Relaxed structures from a DFT study of W(CH2)(CH3)5 adsorbed on Si-terminated tetragonal WSi2(112)

They can include metastable forms and reference structures, such as a clean host or a free molecule. Learned potentials proposed many of the starting structures, and made any amorphous part.

A slab (C6H17Si60W25, net moment 0.8 μB), relaxed in rev-vdW-DF2 with the first 48 atoms held:
108
Lattice="12.8777 0 0 -3.2607 9.6582 0 0 0 27.5" pbc="T T F"
Si 3.079 3.092 6
Si 9.518 3.092 6
Si -0.154 6.311 6
Si 6.285 6.311 6
Si 3.051 9.531 6
Si 9.49 9.531 6
Si 5.51 2.3 6.67
Si 11.949 2.3 6.67
Si 2.276 5.519 6.67
Si 8.715 5.519 6.67
Si -0.957 8.739 6.67
Si 5.482 8.739 6.67
W 1.479 1.485 7.322
W 7.918 1.485 7.322
W 4.685 4.705 7.322
W 11.124 4.705 7.322
W 1.451 7.924 7.322
W 7.89 7.924 7.322
Si 3.887 0.671 7.973
Si 10.326 0.671 7.973
Si 0.654 3.89 7.973
Si 7.093 3.89 7.973
Si 3.86 7.109 7.973
Si 10.299 7.109 7.973
Si 3.085 3.098 8.643
Si 9.524 3.098 8.643
Si -0.148 6.317 8.643
Si 6.29 6.317 8.643
Si 3.057 9.537 8.643
Si 9.496 9.537 8.643
W 5.493 2.283 9.294
W 11.932 2.283 9.294
W 2.26 5.503 9.294
W 8.699 5.503 9.294
W -0.973 8.722 9.294
W 5.465 8.722 9.294
Si 1.462 1.468 9.946
Si 7.901 1.468 9.946
Si 4.668 4.688 9.946
Si 11.107 4.688 9.946
Si 1.435 7.907 9.946
Si 7.874 7.907 9.946
Si 3.893 0.676 10.616
Si 10.332 0.676 10.616
Si 0.66 3.896 10.616
Si 7.099 3.896 10.616
Si 3.866 7.115 10.616
Si 10.304 7.115 10.616
W 3.069 3.092 11.256
W 9.509 3.098 11.262
W -0.158 6.307 11.268
W 6.278 6.305 11.258
W 3.056 9.534 11.316
W 9.492 9.518 11.257
Si 11.956 2.297 11.871
Si 2.265 5.527 11.86
Si 8.708 5.509 11.877
Si -0.972 8.736 11.858
Si 5.48 8.737 11.9
Si 5.502 2.292 11.971
Si 7.938 1.515 12.714
Si 4.682 4.663 12.723
Si 11.097 4.684 12.749
Si 1.407 7.867 12.746
Si 7.874 7.909 12.746
Si 1.434 1.449 12.777
W 10.375 0.685 13.138
W 3.885 0.692 13.179
W 0.674 3.912 13.175
W 7.113 3.944 13.244
W 3.886 7.14 13.208
W 10.321 7.134 13.176
Si 6.249 6.326 13.824
Si 3.071 3.004 13.865
Si 9.497 3.054 13.871
Si -0.151 6.252 13.89
Si 2.993 9.437 13.895
Si 9.476 9.506 13.87
Si 2.567 5.325 14.314
Si -0.819 8.66 14.336
Si 11.959 2.334 14.359
Si 8.744 5.599 14.359
Si 5.654 8.771 14.575
Si 5.372 1.59 15.098
C 6.19 3.257 15.199
H 5.424 3.973 15.546
H 8.648 1.846 15.66
H 6.979 3.222 15.963
W 3.868 9.283 16.285
H 6.207 7.169 16.514
C 6.103 8.26 16.451
H 3.798 0.492 16.604
C 8.45 1.354 16.633
H 3.981 6.504 16.597
H 7.069 8.777 16.561
C 4.856 0.759 16.752
H 2.336 7.107 16.867
H 9.431 1.119 17.075
C 3.404 7.294 17.102
H 1.989 9.394 17.058
H 7.975 2.093 17.297
H 5.543 8.554 17.373
H 4.974 1.406 17.63
H 3.542 7.181 18.186
C 7.113 0.023 18.503
H 6.918 1.084 18.718
H 3.078 9.08 19.002
H 4.817 9.436 18.978

A slab (C6H17Si60W25), relaxed in rev-vdW-DF2 with the first 48 atoms held:
108
Lattice="12.8777 0 0 -3.2607 9.6582 0 0 0 27.5" pbc="T T F"
Si 3.079 3.092 6
Si 9.518 3.092 6
Si -0.154 6.311 6
Si 6.285 6.311 6
Si 3.051 9.531 6
Si 9.49 9.531 6
Si 5.51 2.3 6.67
Si 11.949 2.3 6.67
Si 2.276 5.519 6.67
Si 8.715 5.519 6.67
Si -0.957 8.739 6.67
Si 5.482 8.739 6.67
W 1.479 1.485 7.322
W 7.918 1.485 7.322
W 4.685 4.705 7.322
W 11.124 4.705 7.322
W 1.451 7.924 7.322
W 7.89 7.924 7.322
Si 3.887 0.671 7.973
Si 10.326 0.671 7.973
Si 0.654 3.89 7.973
Si 7.093 3.89 7.973
Si 3.86 7.109 7.973
Si 10.299 7.109 7.973
Si 3.085 3.098 8.643
Si 9.524 3.098 8.643
Si -0.148 6.317 8.643
Si 6.29 6.317 8.643
Si 3.057 9.537 8.643
Si 9.496 9.537 8.643
W 5.493 2.283 9.294
W 11.932 2.283 9.294
W 2.26 5.503 9.294
W 8.699 5.503 9.294
W -0.973 8.722 9.294
W 5.465 8.722 9.294
Si 1.462 1.468 9.946
Si 7.901 1.468 9.946
Si 4.668 4.688 9.946
Si 11.107 4.688 9.946
Si 1.435 7.907 9.946
Si 7.874 7.907 9.946
Si 3.893 0.676 10.616
Si 10.332 0.676 10.616
Si 0.66 3.896 10.616
Si 7.099 3.896 10.616
Si 3.866 7.115 10.616
Si 10.304 7.115 10.616
W 3.044 9.534 11.247
W 3.074 3.107 11.336
W 9.519 3.084 11.259
W -0.157 6.297 11.27
W 6.291 6.3 11.257
W 9.492 9.536 11.283
Si 5.502 2.308 11.874
Si 11.954 2.315 11.906
Si 8.715 5.514 11.876
Si -0.973 8.749 11.86
Si 5.476 8.725 11.868
Si 2.261 5.489 11.981
Si 7.894 1.455 12.738
Si 4.673 4.723 12.74
Si 1.459 7.893 12.698
Si 1.473 1.468 12.775
Si 11.108 4.656 12.77
Si 7.865 7.885 12.753
W 3.932 0.695 13.148
W 3.887 7.156 13.147
W 10.324 0.684 13.15
W 7.123 3.915 13.167
W 10.341 7.127 13.181
W 0.662 3.918 13.308
Si 3.062 9.508 13.841
Si 9.506 3.037 13.866
Si -0.126 6.259 13.852
Si 6.277 6.279 13.868
Si 9.508 9.417 13.88
Si 3.073 3.038 14.017
Si -0.64 8.581 14.315
Si 12.08 1.958 14.386
Si 5.67 2.227 14.356
Si 8.9 5.425 14.38
Si 5.563 8.714 14.357
Si 2.342 5.922 14.846
C -0.163 3.271 15.428
H 5.093 5.2 15.586
H 1.885 8.252 15.743
H 1.956 1.174 15.789
H -0.888 3.965 15.864
H 0.533 2.888 16.178
C 1.998 7.269 16.225
W 2.833 3.822 16.48
C 4.708 4.816 16.548
H 3.516 1.195 16.646
C 2.535 1.689 16.564
H 1.119 7.096 16.857
H 2.894 7.313 16.866
H 5.507 4.233 17.029
H 0.42 5.206 17.074
H 4.492 5.686 17.2
H 2.023 1.558 17.536
C 1.271 4.745 17.584
H 0.894 3.904 18.195
H 1.733 5.467 18.276
H 4.448 2.705 18.414
C 3.6 3.405 18.479
H 3.942 4.306 19.009
H 2.817 2.923 19.086

A slab (C6H17Si60W25), relaxed in rev-vdW-DF2 with the first 48 atoms held:
108
Lattice="12.8777 0 0 -3.2607 9.6582 0 0 0 27.5" pbc="T T F"
Si 3.079 3.092 6
Si 9.518 3.092 6
Si -0.154 6.311 6
Si 6.285 6.311 6
Si 3.051 9.531 6
Si 9.49 9.531 6
Si 5.51 2.3 6.67
Si 11.949 2.3 6.67
Si 2.276 5.519 6.67
Si 8.715 5.519 6.67
Si -0.957 8.739 6.67
Si 5.482 8.739 6.67
W 1.479 1.485 7.322
W 7.918 1.485 7.322
W 4.685 4.705 7.322
W 11.124 4.705 7.322
W 1.451 7.924 7.322
W 7.89 7.924 7.322
Si 3.887 0.671 7.973
Si 10.326 0.671 7.973
Si 0.654 3.89 7.973
Si 7.093 3.89 7.973
Si 3.86 7.109 7.973
Si 10.299 7.109 7.973
Si 3.085 3.098 8.643
Si 9.524 3.098 8.643
Si -0.148 6.317 8.643
Si 6.29 6.317 8.643
Si 3.057 9.537 8.643
Si 9.496 9.537 8.643
W 5.493 2.283 9.294
W 11.932 2.283 9.294
W 2.26 5.503 9.294
W 8.699 5.503 9.294
W -0.973 8.722 9.294
W 5.465 8.722 9.294
Si 1.462 1.468 9.946
Si 7.901 1.468 9.946
Si 4.668 4.688 9.946
Si 11.107 4.688 9.946
Si 1.435 7.907 9.946
Si 7.874 7.907 9.946
Si 3.893 0.676 10.616
Si 10.332 0.676 10.616
Si 0.66 3.896 10.616
Si 7.099 3.896 10.616
Si 3.866 7.115 10.616
Si 10.304 7.115 10.616
W 3.082 3.088 11.266
W 9.519 3.092 11.275
W -0.16 6.318 11.261
W 6.281 6.309 11.272
W 3.05 9.531 11.273
W 9.487 9.527 11.265
Si 5.506 2.293 11.88
Si 11.95 2.297 11.88
Si 2.274 5.52 11.877
Si 8.72 5.509 11.867
Si -0.96 8.738 11.875
Si 5.479 8.732 11.877
Si 1.437 1.472 12.796
Si 7.89 1.472 12.77
Si 4.655 4.687 12.755
Si 11.107 4.688 12.781
Si 1.421 7.908 12.763
Si 7.856 7.909 12.758
W 3.913 0.7 13.181
W 10.359 0.691 13.171
W 0.675 3.92 13.165
W 7.128 3.917 13.177
W 3.889 7.138 13.186
W 10.331 7.137 13.175
Si 3.033 3.093 13.882
Si 9.507 3.084 13.878
Si -0.185 6.314 13.877
Si 6.24 6.314 13.888
Si 3.013 9.536 13.889
Si 9.449 9.539 13.873
Si 5.453 2.468 14.386
Si 2.223 5.64 14.37
Si 8.632 5.708 14.352
Si -1.009 8.878 14.38
Si 5.427 8.923 14.373
Si 11.89 2.459 14.532
H -1.408 4.905 15.956
C 12.008 2.247 16.409
H 8.252 2.45 16.505
H 11.762 1.184 16.622
H 0.181 2.415 16.705
H 8.809 4.682 16.664
H 9.298 1.062 16.937
C -1.165 4.872 17.036
H -0.079 4.705 17.136
C 8.918 2.045 17.281
H -1.419 5.844 17.474
C 9.131 4.66 17.726
W 10.677 3.111 17.822
H 9.419 5.676 18.021
H 8.322 1.876 18.196
H 8.259 4.342 18.322
H 11.014 0.704 18.87
C 11.202 1.692 19.33
H 10.956 5.421 19.467
H 12.27 1.75 19.589
C 11.039 4.337 19.59
H -0.83 4.097 19.967
H 10.616 1.756 20.257
H 10.31 4.014 20.354
